Relaxed surfaces of Rh2Ta9S6 (P-62m)

Miller indices refer to the conventional cell with roughly a = 10.3 Å, c = 3.4 Å. A slab's termination, or an adsorbate's site, needn't be the most stable one. Unless it was free, the lattice is the bulk crystal's, which may come from another functional.

A (10-10) slab (2 Rh, 6 S and 9 Ta atoms), relaxed in RPBE with the first 8 atoms held:
17
Lattice="3.3701 0 0 0 10.5567 0 0 0 22.2566" pbc="T T F"
Ta 1.685 5.606 9.803
Ta 0 2.847 9.876
Ta 0 8.125 10.595
Ta 1.685 0.327 10.668
Rh 0 5.278 11.759
S 0 1.544 12.133
S 1.685 9.073 12.236
Ta 1.685 3.42 12.454
Ta 1.685 1.545 7.666
S 1.685 3.834 8.192
S 0 6.773 8.238
Ta 1.685 8.602 8.372
Rh 0 0.052 8.639
Ta 1.685 6.793 13.107
Ta 0 4.625 14.507
S 0 7.033 14.948
S 1.685 2.947 15.027

A (10-10) slab (2 Rh, 6 S and 9 Ta atoms), relaxed in RPBE with the first 9 atoms held:
17
Lattice="3.3701 0 0 0 10.5567 0 0 0 22.2566" pbc="T T F"
Ta 1.685 1.545 6.416
S 1.685 3.834 6.942
S 0 6.773 6.988
Ta 1.685 8.602 7.122
Rh 0 0.052 7.389
Ta 0 2.847 8.626
Ta 1.685 5.606 8.553
Ta 0 8.125 9.345
Ta 1.685 0.327 9.418
Rh 0 5.404 10.455
S 0 1.537 10.858
S 1.685 9.098 11.057
Ta 1.685 3.453 11.189
Ta 1.685 6.816 11.888
Ta 0 4.611 13.219
S 1.685 2.928 13.746
S 0 7.01 13.737

A (10-10) slab (2 Rh, 6 S and 9 Ta atoms), relaxed in RPBE with the first 8 atoms held:
17
Lattice="3.3701 0 0 0 10.5567 0 0 0 22.2566" pbc="T T F"
S 1.685 2.947 5.979
S 0 7.033 6.059
Ta 0 4.625 6.499
Ta 1.685 6.793 7.9
Ta 1.685 3.42 8.553
S 1.685 9.073 8.77
S 0 1.544 8.874
Rh 0 5.278 9.247
Ta 1.685 0.343 10.308
Ta 0 8.039 10.406
Ta 0 2.836 11.147
Ta 1.685 5.474 11.242
Rh 0 10.554 12.334
Ta 1.685 8.537 12.602
S 0 6.701 12.773
S 1.685 3.739 12.884
Ta 1.685 1.445 13.357

A (10-10) slab with H added as an adsorbate (1 H, 4 Rh, 12 S and 18 Ta atoms), relaxed in RPBE with the first 16 atoms held:
35
Lattice="6.7402 0 0 0 10.5567 0 0 0 22.2566" pbc="T T F"
S 1.685 2.947 5.979
S 5.055 2.947 5.979
S 0 7.033 6.059
S 3.37 7.033 6.059
Ta 0 4.625 6.499
Ta 3.37 4.625 6.499
Ta 1.685 6.793 7.9
Ta 5.055 6.793 7.9
Ta 1.685 3.42 8.553
Ta 5.055 3.42 8.553
S 1.685 9.073 8.77
S 5.055 9.073 8.77
S 0 1.544 8.874
S 3.37 1.544 8.874
Rh 0 5.278 9.247
Rh 3.37 5.278 9.247
Ta 1.724 0.386 10.224
Ta 5.002 0.28 10.409
Ta 0.005 8.023 10.383
Ta 3.366 8.061 10.408
Ta 3.353 2.837 11.144
Ta 0.009 2.823 11.152
Ta 1.676 5.518 11.234
Ta 5.045 5.458 11.245
Rh 0.218 10.508 12.255
Rh 3.123 0.02 12.43
Ta 5.03 8.712 12.547
S 3.425 6.722 12.747
Ta 1.664 8.448 12.671
S 6.654 6.727 12.762
S 5.025 3.696 12.878
S 1.677 3.798 12.859
Ta 5.127 1.358 13.263
Ta 1.467 1.583 13.552
H 6.564 1.723 14.685

A (10-10) slab with H added as an adsorbate (1 H, 4 Rh, 12 S and 18 Ta atoms), relaxed in RPBE with the first 16 atoms held:
35
Lattice="6.7402 0 0 0 10.5567 0 0 0 22.2566" pbc="T T F"
S 1.685 2.947 5.979
S 5.055 2.947 5.979
S 0 7.033 6.059
S 3.37 7.033 6.059
Ta 0 4.625 6.499
Ta 3.37 4.625 6.499
Ta 1.685 6.793 7.9
Ta 5.055 6.793 7.9
Ta 1.685 3.42 8.553
Ta 5.055 3.42 8.553
S 1.685 9.073 8.77
S 5.055 9.073 8.77
S 0 1.544 8.874
S 3.37 1.544 8.874
Rh 0 5.278 9.247
Rh 3.37 5.278 9.247
Ta 1.685 0.391 10.233
Ta 5.055 0.295 10.409
Ta 0.004 8.041 10.403
Ta 3.367 8.041 10.403
Ta 0.012 2.831 11.13
Ta 3.358 2.831 11.13
Ta 5.055 5.435 11.25
Ta 1.685 5.484 11.249
Rh 0.239 10.554 12.381
Rh 3.131 10.554 12.381
Ta 5.055 8.68 12.544
Ta 1.685 8.444 12.662
S 3.434 6.704 12.761
S 6.676 6.704 12.761
S 1.685 3.729 12.874
S 5.055 3.676 12.896
Ta 5.055 1.328 13.188
Ta 1.685 1.525 13.677
H 1.685 1.313 15.474

A (10-10) slab (4 Rh, 12 S and 18 Ta atoms), relaxed in RPBE with the first 16 atoms held:
34
Lattice="6.7402 0 0 0 10.5567 0 0 0 22.2566" pbc="T T F"
S 1.685 2.947 5.979
S 5.055 2.947 5.979
S 0 7.033 6.059
S 3.37 7.033 6.059
Ta 0 4.625 6.499
Ta 3.37 4.625 6.499
Ta 1.685 6.793 7.9
Ta 5.055 6.793 7.9
Ta 1.685 3.42 8.553
Ta 5.055 3.42 8.553
S 1.685 9.073 8.77
S 5.055 9.073 8.77
S 0 1.544 8.874
S 3.37 1.544 8.874
Rh 0 5.278 9.247
Rh 3.37 5.278 9.247
Ta 1.684 0.38 10.228
Ta 5.055 0.279 10.407
Ta 3.371 8.043 10.403
Ta 6.739 8.044 10.401
Ta 0.019 2.83 11.149
Ta 3.351 2.829 11.149
Ta 5.055 5.445 11.249
Ta 1.685 5.522 11.227
Rh 0.215 10.542 12.355
Rh 3.15 10.54 12.353
Ta 1.684 8.437 12.646
Ta 5.055 8.671 12.557
S 3.437 6.711 12.763
S 6.671 6.713 12.762
S 5.055 3.688 12.895
S 1.684 3.813 12.856
Ta 5.052 1.349 13.218
Ta 1.685 1.579 13.485
